Relaxed structures: P4/nmm LaCuOS(001) on Pnma Sb2S3(101)

4 cells of LaCuOS(001) on 1 of Sb2S3(101), with [100] along [010]; the film is strained by +1.1% and −3.2% in the plane and +1.2% along its normal. The learned potential PET-MAD placed the film on the substrate, for up to three pairs of terminations. DFT then relaxed up to 6 Å on each side of the interface, with the rest of the substrate held and the rest of the film rigid, and the same atoms of each slab alone.

The interface (24 Cu, 24 La, 24 O, 60 S and 24 Sb atoms), relaxed in r2SCAN+rVV10:
156
Lattice="3.8389 0 0 0 16.0262 0 0 0 64" pbc="T T F"
S 2.878 14.323 6.756
S 0.963 11.507 8.075
Sb 0.959 13.998 8.333
S 0.954 8.05 8.473
Sb 2.872 6.458 8.826
S 0.957 4.126 9.844
Sb 2.887 10.725 9.767
Sb 2.879 2.115 10.327
S 2.88 12.975 10.727
S 0.958 0.448 11.111
S 2.874 6.793 11.287
S 0.963 10.221 11.852
Sb 0.95 5.087 12.106
S 2.881 3.066 12.584
Sb 0.956 12.537 12.685
Sb 0.96 0.814 13.622
S 2.879 15.173 13.761
Sb 2.879 9.296 14.082
S 2.879 11.801 14.407
S 2.879 6.206 14.734
S 0.96 9.19 15.751
S 0.96 3.594 16.078
Sb 0.96 6.1 16.404
S 0.96 0.222 16.724
Sb 2.879 14.581 16.863
Sb 2.879 2.832 17.787
S 0.96 12.333 17.87
Sb 2.879 10.304 18.339
S 2.879 5.137 18.672
S 0.96 8.61 19.135
S 2.879 14.956 19.362
S 0.96 2.402 19.825
Sb 0.96 13.263 20.158
S 2.879 11.233 20.627
Sb 0.96 4.708 20.71
Sb 0.96 8.985 21.634
S 2.879 7.317 21.773
Sb 2.879 1.44 22.093
S 2.879 3.946 22.419
S 2.879 14.377 22.746
S 0.96 1.334 23.763
S 0.96 11.765 24.09
Sb 0.96 14.271 24.416
S 0.96 8.393 24.736
Sb 2.879 6.726 24.875
Sb 2.88 10.973 25.748
S 0.961 4.453 26.013
Sb 2.881 2.424 26.516
S 2.879 13.251 26.711
S 0.961 0.759 27.355
S 2.881 7.071 27.405
S 0.958 10.491 27.702
Sb 0.962 5.412 28.289
Sb 0.957 12.744 28.743
S 2.881 3.384 28.806
Sb 2.879 9.178 29.647
Sb 0.963 1.15 29.875
S 2.882 15.485 29.997
S 2.878 11.758 30.328
S 0.956 7.772 30.764
Cu 2.875 8.063 32.147
Cu 2.875 15.874 32.214
Cu 2.875 3.983 32.456
Cu 2.874 12.029 32.493
S 2.874 1.912 33.099
S 2.874 6.007 33.243
S 2.874 9.984 33.404
S 2.873 14.009 33.462
La 0.955 4.009 35.03
La 0.955 8.013 35.013
La 0.955 15.981 35.034
La 0.955 12.004 35.104
O 0.955 1.995 36.263
O 2.874 3.992 36.327
O 0.955 5.989 36.288
O 2.874 7.984 36.331
O 0.955 9.983 36.338
O 2.874 16.022 36.344
O 2.874 11.999 36.411
O 0.955 14.018 36.359
La 2.874 1.989 37.59
La 2.874 6 37.599
La 2.874 9.981 37.633
La 2.874 14.017 37.646
S 0.955 3.99 39.254
S 0.955 7.997 39.254
S 0.955 12.003 39.254
S 0.955 16.01 39.254
Cu 0.955 1.986 40.62
Cu 2.875 3.99 40.63
Cu 0.955 5.993 40.62
Cu 2.875 7.996 40.63
Cu 0.955 10 40.62
Cu 2.875 12.003 40.63
Cu 0.955 14.006 40.62
Cu 2.875 16.009 40.63
S 2.874 1.987 41.996
S 2.874 5.993 41.996
S 2.874 10 41.996
S 2.874 14.006 41.996
La 0.955 3.99 43.623
La 0.955 7.996 43.623
La 0.955 12.003 43.623
La 0.955 16.009 43.623
O 0.955 1.986 44.882
O 2.874 3.989 44.933
O 0.955 5.992 44.882
O 2.874 7.996 44.933
O 0.955 9.999 44.882
O 2.874 12.002 44.933
O 0.955 14.005 44.882
O 2.874 16.009 44.933
La 2.874 1.986 46.193
La 2.874 5.993 46.193
La 2.874 9.999 46.193
La 2.874 14.006 46.193
S 0.955 3.99 47.819
S 0.955 7.997 47.819
S 0.955 12.003 47.819
S 0.955 16.01 47.819
Cu 0.955 1.986 49.184
Cu 2.875 3.99 49.195
Cu 0.955 5.993 49.184
Cu 2.875 7.996 49.195
Cu 0.955 10 49.184
Cu 2.875 12.003 49.195
Cu 0.955 14.006 49.184
Cu 2.875 16.009 49.195
S 2.874 1.987 50.561
S 2.874 5.993 50.561
S 2.874 10 50.561
S 2.874 14.006 50.561
La 0.956 3.989 52.163
La 0.956 7.996 52.163
La 0.956 12.002 52.163
La 0.956 16.009 52.163
O 0.957 1.986 53.429
O 0.957 5.993 53.429
O 0.957 9.999 53.429
O 0.957 14.006 53.429
O 2.875 3.99 53.474
O 2.875 7.996 53.474
O 2.875 12.003 53.474
O 2.875 16.009 53.474
La 2.876 1.987 54.72
La 2.876 5.994 54.72
La 2.876 10 54.72
La 2.876 14.007 54.72
S 0.955 3.978 56.504
S 0.955 7.985 56.504
S 0.955 11.991 56.504
S 0.955 15.998 56.504
Cu 0.951 1.976 57.268
Cu 0.951 5.982 57.268
Cu 0.951 9.989 57.268
Cu 0.951 13.995 57.268

The strained slab of P4/nmm LaCuOS(001) alone (24 Cu, 24 La, 24 O and 24 S atoms), relaxed in r2SCAN+rVV10:
96
Lattice="3.8389 0 0 0 16.0262 0 0 0 38.4" pbc="T T F"
Cu 2.87 3.985 6.807
Cu 2.871 7.992 6.806
Cu 2.871 11.998 6.806
Cu 2.871 16.005 6.807
S 2.874 1.982 7.559
S 2.873 5.989 7.559
S 2.874 9.995 7.559
S 2.873 14.002 7.559
La 0.952 3.989 9.353
La 0.952 7.996 9.353
La 0.952 12.002 9.353
La 0.952 16.009 9.353
O 0.953 1.986 10.616
O 0.954 5.993 10.616
O 0.954 9.999 10.616
O 0.954 14.006 10.616
O 2.873 3.99 10.662
O 2.872 7.997 10.662
O 2.872 12.003 10.662
O 2.873 16.01 10.662
La 2.873 1.987 11.922
La 2.872 5.994 11.922
La 2.872 10 11.922
La 2.872 14.006 11.922
S 0.953 3.99 13.548
S 0.953 7.997 13.548
S 0.953 12.004 13.548
S 0.953 16.01 13.548
Cu 0.954 1.987 14.913
Cu 2.873 3.99 14.924
Cu 0.954 5.994 14.913
Cu 2.873 7.997 14.924
Cu 0.954 10 14.913
Cu 2.873 12.004 14.924
Cu 0.954 14.007 14.913
Cu 2.873 16.01 14.924
S 2.873 1.987 16.29
S 2.873 5.994 16.29
S 2.873 10 16.29
S 2.873 14.007 16.29
La 0.953 3.99 17.916
La 0.953 7.997 17.916
La 0.953 12.003 17.916
La 0.953 16.01 17.916
O 0.954 1.986 19.175
O 2.873 3.99 19.227
O 0.954 5.993 19.175
O 2.873 7.996 19.227
O 0.954 10 19.175
O 2.873 12.003 19.227
O 0.954 14.006 19.175
O 2.873 16.009 19.227
La 2.873 1.987 20.486
La 2.873 5.993 20.486
La 2.873 10 20.486
La 2.873 14.006 20.486
S 0.953 3.99 22.112
S 0.953 7.997 22.112
S 0.953 12.004 22.112
S 0.953 16.01 22.112
Cu 0.954 1.987 23.477
Cu 2.873 3.99 23.488
Cu 0.954 5.994 23.477
Cu 2.873 7.997 23.488
Cu 0.954 10 23.477
Cu 2.873 12.004 23.488
Cu 0.954 14.007 23.477
Cu 2.873 16.01 23.488
S 2.873 1.987 24.854
S 2.873 5.994 24.854
S 2.873 10 24.854
S 2.873 14.007 24.854
La 0.955 3.99 26.456
La 0.955 7.996 26.456
La 0.955 12.003 26.456
La 0.955 16.009 26.456
O 0.956 1.987 27.722
O 0.956 5.993 27.722
O 0.956 10 27.722
O 0.956 14.006 27.722
O 2.874 3.99 27.768
O 2.874 7.997 27.768
O 2.874 12.004 27.768
O 2.874 16.01 27.768
La 2.875 1.988 29.013
La 2.875 5.994 29.013
La 2.875 10.001 29.013
La 2.875 14.007 29.013
S 0.954 3.979 30.797
S 0.954 7.985 30.797
S 0.954 11.992 30.797
S 0.954 15.998 30.797
Cu 0.949 1.976 31.562
Cu 0.949 5.983 31.562
Cu 0.949 9.989 31.562
Cu 0.949 13.996 31.562
